Relaxed crystal structures

Ca2Cu3O6 (P2/m), relaxed in PBEsol:
{"group": "P2/m", "cell": {"a": 8.108, "b": 5.354, "c": 3.622, "beta": 118.83}, "sites": [["Ca", "2n", 0.7527, 0.5, 0.4203], ["Cu", "1a", 0, 0, 0], ["Cu", "2m", 0.3417, 0, 0.0355], ["O", "4o", 0.169, 0.2359, 0.0066], ["O", "2j", 0.5, 0.2364, 0]]}

Ca2Cu3O6 (C2/m), relaxed in PBEsol:
{"group": "C2/m", "cell": {"a": 8.079, "b": 10.588, "c": 4.019, "beta": 126.16}, "sites": [["Ca", "4g", 0, 0.2676, 0], ["Cu", "4i", 0.3259, 0, 0.4725], ["Cu", "2c", 0, 0, 0.5], ["O", "4h", 0, 0.3805, 0.5], ["O", "8j", 0.1743, 0.1195, 0.5174]]}

CaCuO2 (Cmcm), relaxed in PBEsol:
{"group": "Cmcm", "cell": {"a": 3.297, "b": 15.619, "c": 3.825}, "sites": [["Ca", "4c", 0, 0.3288, 0.25], ["Cu", "4c", 0, 0.0629, 0.25], ["O", "4c", 0, 0.1835, 0.25], ["O", "4c", 0, 0.9409, 0.25]]}

Ca2CuO3 (Immm), relaxed in PBEsol:
{"group": "Immm", "cell": {"a": 11.991, "b": 3.779, "c": 3.233}, "sites": [["Ca", "4e", 0.351, 0, 0], ["Cu", "2a", 0, 0, 0], ["O", "4e", 0.1604, 0, 0], ["O", "2d", 0, 0.5, 0]]}
